Relaxed surfaces of V5GaC2 (Immm)

Miller indices refer to the conventional cell with roughly a = 3.1 Å, b = 5.4 Å, c = 11.1 Å. A slab's termination, or an adsorbate's site, needn't be the most stable one. Unless it was free, the lattice is the bulk crystal's, which may come from another functional.

A (013) slab (12 C, 6 Ga and 30 V atoms), relaxed in RPBE:
48
Lattice="3.0804 0 0 0 19.8167 0 0 0 23.7619" pbc="T T F"
V 0 19.569 7.375
V 1.54 17.745 7.959
V 0 7.747 8.106
V 1.54 4.403 8.328
V 0 14.377 8.391
Ga 0 2.242 8.589
C 0 5.774 8.555
Ga 1.54 12.234 8.686
C 1.54 15.704 8.711
C 1.54 8.789 8.911
C 0 18.547 9.158
V 0 10.11 9.428
V 1.54 0.127 9.455
V 1.54 6.611 9.662
V 0 16.546 9.76
V 0 4.488 10.294
V 1.54 14.449 10.449
V 1.54 2.371 10.932
V 0 12.379 11.013
V 1.54 8.932 11.156
V 0 18.877 11.318
C 0 10.314 11.548
C 1.54 0.431 11.697
Ga 0 6.768 11.831
Ga 1.54 16.723 11.93
C 0 3.243 12.065
C 1.54 13.177 12.214
V 1.54 4.614 12.444
V 0 14.559 12.605
V 1.54 11.112 12.749
V 0 1.304 12.83
V 0 9.042 13.313
V 1.54 19.003 13.468
V 1.54 6.945 14.002
V 0 16.88 14.1
V 0 3.547 14.307
V 1.54 13.381 14.334
C 1.54 4.944 14.604
C 0 14.702 14.85
C 0 7.787 15.051
Ga 0 11.257 15.076
Ga 1.54 1.433 15.173
C 1.54 17.717 15.207
V 1.54 9.115 15.371
V 0 19.088 15.434
V 1.54 15.744 15.655
V 0 5.746 15.802
V 1.54 3.922 16.387

A (013) slab with N added as an adsorbate (24 C, 12 Ga, 1 N and 60 V atoms), relaxed in RPBE with the first 62 atoms held:
97
Lattice="6.1608 0 0 0 19.8167 0 0 0 23.7619" pbc="T T F"
V 0 19.569 6.125
V 3.08 19.569 6.125
V 1.54 17.745 6.709
V 4.621 17.745 6.709
V 0 7.747 6.856
V 3.08 7.747 6.856
V 1.54 4.403 7.078
V 4.621 4.403 7.078
V 0 14.377 7.141
V 3.08 14.377 7.141
Ga 0 2.242 7.339
Ga 3.08 2.242 7.339
C 0 5.774 7.305
C 3.08 5.774 7.305
Ga 1.54 12.234 7.436
Ga 4.621 12.234 7.436
C 1.54 15.704 7.461
C 4.621 15.704 7.461
C 1.54 8.789 7.661
C 4.621 8.789 7.661
C 0 18.547 7.908
C 3.08 18.547 7.908
V 1.54 0.127 8.205
V 4.621 0.127 8.205
V 0 10.11 8.178
V 3.08 10.11 8.178
V 1.54 6.611 8.412
V 4.621 6.611 8.412
V 0 16.546 8.51
V 3.08 16.546 8.51
V 0 4.488 9.044
V 3.08 4.488 9.044
V 1.54 14.449 9.199
V 4.621 14.449 9.199
V 1.54 2.371 9.682
V 4.621 2.371 9.682
V 0 12.379 9.763
V 3.08 12.379 9.763
V 1.54 8.932 9.906
V 4.621 8.932 9.906
V 0 18.877 10.068
V 3.08 18.877 10.068
C 0 10.314 10.298
C 3.08 10.314 10.298
C 1.54 0.431 10.447
C 4.621 0.431 10.447
Ga 0 6.768 10.581
Ga 3.08 6.768 10.581
Ga 1.54 16.723 10.68
Ga 4.621 16.723 10.68
C 0 3.243 10.815
C 3.08 3.243 10.815
C 1.54 13.177 10.964
C 4.621 13.177 10.964
V 1.54 4.614 11.194
V 4.621 4.614 11.194
V 0 14.559 11.355
V 3.08 14.559 11.355
V 1.54 11.112 11.499
V 4.621 11.112 11.499
V 0 1.304 11.58
V 3.08 1.304 11.58
V 0 9.041 12.07
V 3.08 9.042 12.067
V 1.539 19.009 12.224
V 4.622 19.009 12.224
V 1.534 6.944 12.759
V 4.627 6.944 12.759
V 0 16.881 12.853
V 3.08 16.882 12.851
V 3.08 3.52 13.046
V 0 3.563 13.047
V 1.539 13.38 13.083
V 4.622 13.38 13.083
C 1.559 4.923 13.386
C 4.602 4.923 13.386
C 0 14.703 13.6
C 3.081 14.702 13.598
C 0 7.787 13.819
C 3.08 7.794 13.811
Ga 0 11.262 13.825
Ga 3.08 11.264 13.821
Ga 1.519 1.434 13.925
Ga 4.641 1.434 13.924
C 1.542 17.718 13.961
C 4.618 17.718 13.961
V 1.539 9.133 14.105
V 4.622 9.133 14.105
V 0 19.076 14.19
V 3.08 19.085 14.186
V 1.542 15.742 14.403
V 4.619 15.742 14.404
V 0 5.726 14.496
V 3.08 5.801 14.524
V 1.626 3.834 15.19
V 4.535 3.834 15.19
N 3.081 4.562 16.053
